Relaxed structures: Mg3WN3

The amount of O in Mg3WN3 was varied, by putting it in place of one N atom (site 1 of 2) in cells of 56, 28 and 14 atoms. In each cell the atoms and the lattice relaxed.

Mg3WN3 (Cmcm), relaxed in AM05 (Quantum ESPRESSO):
{"group": "Cmcm", "cell": {"a": 8.4, "b": 8.622, "c": 4.438}, "sites": [["Mg", "4c", 0, 0.1106, 0.75], ["Mg", "8g", 0.2476, 0.3728, 0.75], ["N", "4c", 0, 0.143, 0.25], ["N", "8g", 0.2321, 0.38, 0.25], ["W", "4c", 0, 0.3703, 0.25]]}

Mg3WN3 (Cmcm), relaxed in r2SCAN+rVV10 (VASP):
{"group": "Cmcm", "cell": {"a": 8.417, "b": 8.585, "c": 4.394}, "sites": [["Mg", "4c", 0, 0.1102, 0.75], ["Mg", "8g", 0.2496, 0.1271, 0.25], ["N", "4c", 0, 0.1422, 0.25], ["N", "8g", 0.2319, 0.3795, 0.25], ["W", "4c", 0, 0.3721, 0.25]]}

Mg3WN3 (Cmcm), relaxed in HSE06 (our DFT code):
{"group": "Cmcm", "cell": {"a": 8.408, "b": 8.57, "c": 4.437}, "sites": [["Mg", "4c", 0, 0.1097, 0.75], ["Mg", "8g", 0.2497, 0.1277, 0.25], ["N", "4c", 0, 0.1441, 0.25], ["N", "8g", 0.2307, 0.3802, 0.25], ["W", "4c", 0, 0.3728, 0.25]]}

O substituting for N (site 1 of 2) in Mg3WN3 (Cmcm), 4.17% O, relaxed in r2SCAN (our DFT code):
{"group": "Fmm2", "cell": {"a": 8.853, "b": 16.775, "c": 17.268}, "sites": [["Mg", "4a", 0, 0, 0.1793], ["Mg", "4a", 0, 0, 0.6831], ["Mg", "8b", 0.25, 0.25, 0.3201], ["Mg", "8c", 0, 0.1233, 0.562], ["Mg", "8c", 0, 0.1242, 0.8122], ["Mg", "8c", 0, 0.1262, 0.0619], ["Mg", "8c", 0, 0.1272, 0.3093], ["Mg", "8c", 0, 0.2491, 0.9313], ["Mg", "8d", 0.2466, 0, 0.57], ["Mg", "16e", 0.2488, 0.1244, 0.9386], ["Mg", "16e", 0.2499, 0.1259, 0.6882], ["N", "4a", 0, 0, 0.0541], ["N", "8b", 0.25, 0.25, 0.4464], ["N", "8c", 0, 0.1129, 0.4376], ["N", "8c", 0, 0.116, 0.9357], ["N", "8c", 0, 0.1333, 0.6857], ["N", "8c", 0, 0.1342, 0.185], ["N", "8c", 0, 0.2496, 0.8044], ["N", "8d", 0.2492, 0, 0.1959], ["N", "16e", 0.2473, 0.1333, 0.5643], ["N", "16e", 0.2492, 0.1161, 0.3147], ["O", "4a", 0, 0, 0.5626], ["W", "4a", 0, 0, 0.4218], ["W", "4a", 0, 0, 0.9417], ["W", "8b", 0.25, 0.25, 0.0608], ["W", "8c", 0, 0.2494, 0.689], ["W", "8d", 0.2453, 0, 0.3099]]}

O substituting for N (site 1 of 2) in Mg3WN3 (Cmcm), 4.17% O, relaxed in PBEsol (our DFT code):
{"group": "Fmm2", "cell": {"a": 8.855, "b": 16.734, "c": 17.238}, "sites": [["Mg", "4a", 0, 0, 0.0705], ["Mg", "4a", 0, 0, 0.5668], ["Mg", "8b", 0.25, 0.25, 0.4301], ["Mg", "8c", 0, 0.1236, 0.4381], ["Mg", "8c", 0, 0.1243, 0.6881], ["Mg", "8c", 0, 0.1264, 0.9404], ["Mg", "8c", 0, 0.1266, 0.1884], ["Mg", "8c", 0, 0.2494, 0.3185], ["Mg", "8d", 0.2476, 0, 0.6805], ["Mg", "16e", 0.2489, 0.1239, 0.3113], ["Mg", "16e", 0.2499, 0.1264, 0.5615], ["N", "4a", 0, 0, 0.1962], ["N", "8b", 0.25, 0.25, 0.3033], ["N", "8c", 0, 0.1135, 0.8126], ["N", "8c", 0, 0.1162, 0.3146], ["N", "8c", 0, 0.1331, 0.5647], ["N", "8c", 0, 0.1341, 0.0652], ["N", "8c", 0, 0.2497, 0.446], ["N", "8d", 0.2494, 0, 0.0538], ["N", "16e", 0.2475, 0.1333, 0.6854], ["N", "16e", 0.2493, 0.1163, 0.9351], ["O", "4a", 0, 0, 0.6897], ["W", "4a", 0, 0, 0.309], ["W", "4a", 0, 0, 0.8265], ["W", "8b", 0.25, 0.25, 0.1891], ["W", "8c", 0, 0.2495, 0.5609], ["W", "8d", 0.2454, 0, 0.9398]]}

O substituting for N (site 1 of 2) in Mg3WN3 (Cmcm), 4.17% O, relaxed in HSE06 (our DFT code):
{"group": "Fmm2", "cell": {"a": 8.857, "b": 16.734, "c": 17.223}, "sites": [["Mg", "4a", 0, 0, 0.071], ["Mg", "4a", 0, 0, 0.5672], ["Mg", "8b", 0.25, 0.25, 0.4295], ["Mg", "8c", 0, 0.1234, 0.6882], ["Mg", "8c", 0, 0.1242, 0.438], ["Mg", "8c", 0, 0.1261, 0.1884], ["Mg", "8c", 0, 0.1272, 0.9407], ["Mg", "8c", 0, 0.2491, 0.3187], ["Mg", "8d", 0.2468, 0, 0.6799], ["Mg", "16e", 0.2487, 0.1247, 0.3112], ["Mg", "16e", 0.2499, 0.1261, 0.5617], ["N", "4a", 0, 0, 0.1967], ["N", "8b", 0.25, 0.25, 0.3031], ["N", "8c", 0, 0.1126, 0.8125], ["N", "8c", 0, 0.1158, 0.3145], ["N", "8c", 0, 0.1336, 0.5645], ["N", "8c", 0, 0.1345, 0.0652], ["N", "8c", 0, 0.2496, 0.4465], ["N", "8d", 0.2494, 0, 0.0535], ["N", "16e", 0.2473, 0.1336, 0.6856], ["N", "16e", 0.2491, 0.1157, 0.9352], ["O", "4a", 0, 0, 0.6883], ["W", "4a", 0, 0, 0.3089], ["W", "4a", 0, 0, 0.8279], ["W", "8b", 0.25, 0.25, 0.1884], ["W", "8c", 0, 0.2494, 0.5611], ["W", "8d", 0.2452, 0, 0.9398]]}

O substituting for N (site 1 of 2) in Mg3WN3 (Cmcm), 8.33% O, relaxed in r2SCAN (our DFT code):
{"group": "Imm2", "cell": {"a": 8.389, "b": 8.797, "c": 8.655}, "sites": [["Mg", "2a", 0, 0, 0.883], ["Mg", "2b", 0, 0.5, 0.887], ["Mg", "4c", 0.2444, 0.5, 0.1311], ["Mg", "4c", 0.2444, 0, 0.1261], ["Mg", "4d", 0, 0.2475, 0.1094], ["Mg", "8e", 0.2494, 0.2504, 0.3724], ["N", "2b", 0, 0.5, 0.14], ["N", "4c", 0.2252, 0, 0.3757], ["N", "4c", 0.2323, 0.5, 0.3785], ["N", "4d", 0, 0.2512, 0.8574], ["N", "8e", 0.2332, 0.2529, 0.621], ["O", "2a", 0, 0, 0.1218], ["W", "2a", 0, 0, 0.4114], ["W", "2b", 0, 0.5, 0.3751], ["W", "4d", 0, 0.2497, 0.6258]]}

O substituting for N (site 1 of 2) in Mg3WN3 (Cmcm), 8.33% O, relaxed in PBEsol (our DFT code):
{"group": "Imm2", "cell": {"a": 8.368, "b": 8.806, "c": 8.628}, "sites": [["Mg", "2a", 0, 0, 0.8839], ["Mg", "2b", 0, 0.5, 0.8858], ["Mg", "4c", 0.2466, 0.5, 0.13], ["Mg", "4c", 0.2477, 0, 0.1265], ["Mg", "4d", 0, 0.2479, 0.1105], ["Mg", "8e", 0.2484, 0.2505, 0.3723], ["N", "2b", 0, 0.5, 0.1409], ["N", "4c", 0.2274, 0, 0.3755], ["N", "4c", 0.2327, 0.5, 0.3794], ["N", "4d", 0, 0.2499, 0.8569], ["N", "8e", 0.2337, 0.2524, 0.6206], ["O", "2a", 0, 0, 0.1286], ["W", "2a", 0, 0, 0.4055], ["W", "2b", 0, 0.5, 0.3736], ["W", "4d", 0, 0.2474, 0.6262]]}

O substituting for N (site 1 of 2) in Mg3WN3 (Cmcm), 8.33% O, relaxed in HSE06 (our DFT code):
{"group": "Imm2", "cell": {"a": 8.364, "b": 8.804, "c": 8.633}, "sites": [["Mg", "2a", 0, 0, 0.8836], ["Mg", "2b", 0, 0.5, 0.8874], ["Mg", "4c", 0.245, 0.5, 0.1312], ["Mg", "4c", 0.2452, 0, 0.1262], ["Mg", "4d", 0, 0.2475, 0.1089], ["Mg", "8e", 0.2494, 0.2506, 0.3723], ["N", "2b", 0, 0.5, 0.1418], ["N", "4c", 0.2251, 0, 0.3758], ["N", "4c", 0.2319, 0.5, 0.3789], ["N", "4d", 0, 0.2512, 0.8565], ["N", "8e", 0.2326, 0.2528, 0.6209], ["O", "2a", 0, 0, 0.1244], ["W", "2a", 0, 0, 0.4093], ["W", "2b", 0, 0.5, 0.3747], ["W", "4d", 0, 0.2491, 0.6255]]}

O substituting for N (site 1 of 2) in Mg3WN3 (Cmcm), 16.7% O, relaxed in r2SCAN (our DFT code) (doubtful: the result may have an error that comes from the set-up or the analysis):
14
Lattice="0 0 4.331 4.1107 -4.6222 0 4.1107 4.6222 0" pbc="T T T"
N 4.111 -3.261 1.083
N 2.123 -1.168 1.083
W 4.111 -1.21 1.083
N 6.099 -1.168 1.083
Mg 2.128 1.175 1.083
Mg 6.093 1.175 1.083
Mg 4.111 3.831 1.083
Mg 4.111 -3.444 3.248
Mg 1.867 -1.309 3.248
Mg 6.355 -1.309 3.248
W 4.111 0.511 3.248
N 2.351 1.175 3.248
N 5.871 1.175 3.248
O 4.111 3.827 3.248

O substituting for N (site 1 of 2) in Mg3WN3 (Cmcm), 16.7% O, relaxed in PBEsol (our DFT code) (doubtful: the result may have an error that comes from the set-up or the analysis):
14
Lattice="0 0 4.3344 4.1216 -4.5718 0 4.1216 4.5718 0" pbc="T T T"
N 4.122 -3.22 1.084
N 2.132 -1.15 1.084
W 4.122 -1.198 1.084
N 6.111 -1.15 1.084
Mg 2.135 1.156 1.084
Mg 6.108 1.156 1.084
Mg 4.122 3.753 1.084
Mg 4.122 -3.398 3.251
Mg 1.89 -1.273 3.251
Mg 6.353 -1.273 3.251
W 4.122 0.527 3.251
N 2.342 1.153 3.251
N 5.901 1.153 3.251
O 4.122 3.762 3.251

O substituting for N (site 1 of 2) in Mg3WN3 (Cmcm), 16.7% O, relaxed in AM05 (Quantum ESPRESSO) (doubtful: the result may have an error that comes from the set-up or the analysis):
14
Lattice="0 0 4.344 4.126 -4.5706 0 4.126 4.5706 0" pbc="T T T"
N 4.126 -3.22 1.086
W 4.126 -1.199 1.086
N 2.134 -1.148 1.086
N 6.118 -1.148 1.086
Mg 2.142 1.155 1.086
Mg 6.11 1.155 1.086
Mg 4.126 3.748 1.086
Mg 4.126 -3.393 3.258
Mg 1.895 -1.269 3.258
Mg 6.357 -1.269 3.258
W 4.126 0.526 3.258
N 2.342 1.151 3.258
N 5.91 1.151 3.258
O 4.126 3.76 3.258

O substituting for N (site 1 of 2) in Mg3WN3 (Cmcm), 16.7% O, relaxed in r2SCAN+rVV10 (VASP) (doubtful: the result may have an error that comes from the set-up or the analysis):
14
Lattice="0 0 4.3139 4.1223 -4.5502 0 4.1223 4.5502 0" pbc="T T T"
N 4.122 -3.22 1.078
W 4.122 -1.179 1.078
N 2.132 -1.141 1.078
N 6.112 -1.141 1.078
Mg 2.118 1.155 1.078
Mg 6.127 1.155 1.078
Mg 4.122 3.73 1.078
Mg 4.122 -3.395 3.235
Mg 1.886 -1.262 3.235
Mg 6.358 -1.262 3.235
W 4.122 0.538 3.235
N 2.33 1.148 3.235
N 5.914 1.148 3.235
O 4.122 3.726 3.235

O substituting for N (site 1 of 2) in Mg3WN3 (Cmcm), 16.7% O, relaxed in HSE06 (our DFT code) (doubtful: the result may have an error that comes from the set-up or the analysis):
14
Lattice="0 0 4.3494 4.0814 -4.6321 0 4.0814 4.6321 0" pbc="T T T"
N 4.081 -3.276 1.087
N 2.127 -1.163 1.087
W 4.081 -1.199 1.087
N 6.036 -1.163 1.087
Mg 2.118 1.183 1.087
Mg 6.045 1.183 1.087
Mg 4.081 3.854 1.087
Mg 4.081 -3.456 3.262
Mg 1.854 -1.327 3.262
Mg 6.309 -1.327 3.262
W 4.081 0.513 3.262
N 2.334 1.173 3.262
N 5.829 1.173 3.262
O 4.081 3.832 3.262
